Relaxed point defects in Bi2SnS4 (R-3m)

Each is one defect in a periodic cell, named by the atoms that it adds and removes. Nearby atoms may have rearranged, and its site needn't be the most stable one. Unless it was free, the lattice is the bulk crystal's, which may come from another functional.

Pb in place of one Sn atom (Bi14PbS28Sn6, charge +2), relaxed in r2SCAN+rVV10:
49
Lattice="-10.09 3.4953 0 -2.018 10.4859 0 0 -4.6604 -12.7135" pbc="T T T"
Sn -6.058 -1.174 -12.701
Sn -2.01 -1.153 -12.706
Sn -4.033 2.341 -12.705
Sn -10.066 5.828 -12.705
Pb -12.086 9.288 -12.706
S -2.031 -3.252 -11.168
S -3.862 -0.103 -11.159
S -10.262 3.416 -11.151
S -8.002 -0.011 -10.969
S -6.021 3.476 -11.01
S -2.009 3.45 -10.957
S -8.063 6.979 -11.014
Bi -10.085 1.136 -9.126
Bi -1.972 1.144 -9.101
Bi -6.071 1.178 -9.118
Bi -3.997 4.586 -9.096
Bi -8.023 4.689 -9.127
Bi -10.059 8.152 -9.118
Bi -6.051 8.176 -9.123
S -1.992 -1.198 -7.689
S -8.013 2.305 -7.724
S -4.01 2.386 -7.675
S -10.041 5.791 -7.691
S -6.086 5.806 -7.719
S -1.997 5.831 -7.702
S -8.042 9.349 -7.691
S -4.041 0.005 -5.023
S -10.089 3.439 -5.014
S -6.095 3.517 -4.972
S -2.021 3.491 -5.004
S -8.086 6.938 -5.01
S -4.021 6.955 -5.011
S -10.032 10.493 -4.998
Bi -6.065 1.118 -3.592
Bi -2.038 1.154 -3.588
Bi -8.022 4.639 -3.57
Bi -4.007 4.674 -3.57
Bi -10.075 8.13 -3.583
Bi -6.056 8.136 -3.6
Bi -2.03 8.206 -3.612
S -8.03 2.297 -1.722
S -6.069 5.841 -1.7
S -8.053 9.31 -1.703
S -4.045 9.281 -1.744
S -3.848 2.403 -1.538
S -2.01 5.61 -1.539
S -10.265 5.966 -1.546
Sn -8.028 6.997 -0.006
Sn -6.049 10.47 -0.003

Pb in place of one Sn atom (Bi14PbS28Sn6, charge +2), relaxed in HSE06:
49
Lattice="-10.09 3.4953 0 -2.018 10.4859 0 0 -4.6604 -12.7135" pbc="T T T"
Sn -6.05 -1.175 -12.705
Sn -2.011 -1.156 -12.708
Sn -4.033 2.335 -12.704
Sn -10.066 5.824 -12.709
Pb -12.091 9.294 -12.707
S -2.029 -3.239 -11.183
S -3.849 -0.116 -11.17
S -10.276 3.414 -11.168
S -8.002 -0.017 -10.978
S -6.019 3.476 -11.017
S -2.01 3.455 -10.964
S -8.067 6.981 -11.018
Bi -10.088 1.135 -9.153
Bi -8.017 4.69 -9.154
Bi -1.964 1.143 -9.128
Bi -6.082 1.183 -9.144
Bi -3.999 4.583 -9.124
Bi -10.061 8.156 -9.136
Bi -6.047 8.174 -9.143
S -8.012 2.306 -7.783
S -10.036 5.79 -7.76
S -6.092 5.805 -7.776
S -2.004 5.832 -7.764
S -8.036 9.354 -7.754
S -1.993 -1.196 -7.744
S -4.004 2.39 -7.74
S -4.046 0.008 -4.953
S -10.097 3.434 -4.947
S -6.094 3.515 -4.917
S -2.021 3.493 -4.949
S -8.093 6.929 -4.942
S -4.013 6.959 -4.944
S -10.026 10.491 -4.945
Bi -6.083 1.115 -3.566
Bi -2.044 1.16 -3.564
Bi -10.077 8.132 -3.56
Bi -6.057 8.133 -3.577
Bi -2.019 8.211 -3.583
Bi -8.012 4.627 -3.547
Bi -4.004 4.674 -3.545
S -8.035 2.302 -1.708
S -6.072 5.842 -1.698
S -8.05 9.31 -1.696
S -4.043 9.283 -1.739
S -3.836 2.402 -1.527
S -2.011 5.595 -1.523
S -10.27 5.976 -1.532
Sn -8.027 6.998 -0.001
Sn -6.052 10.474 0
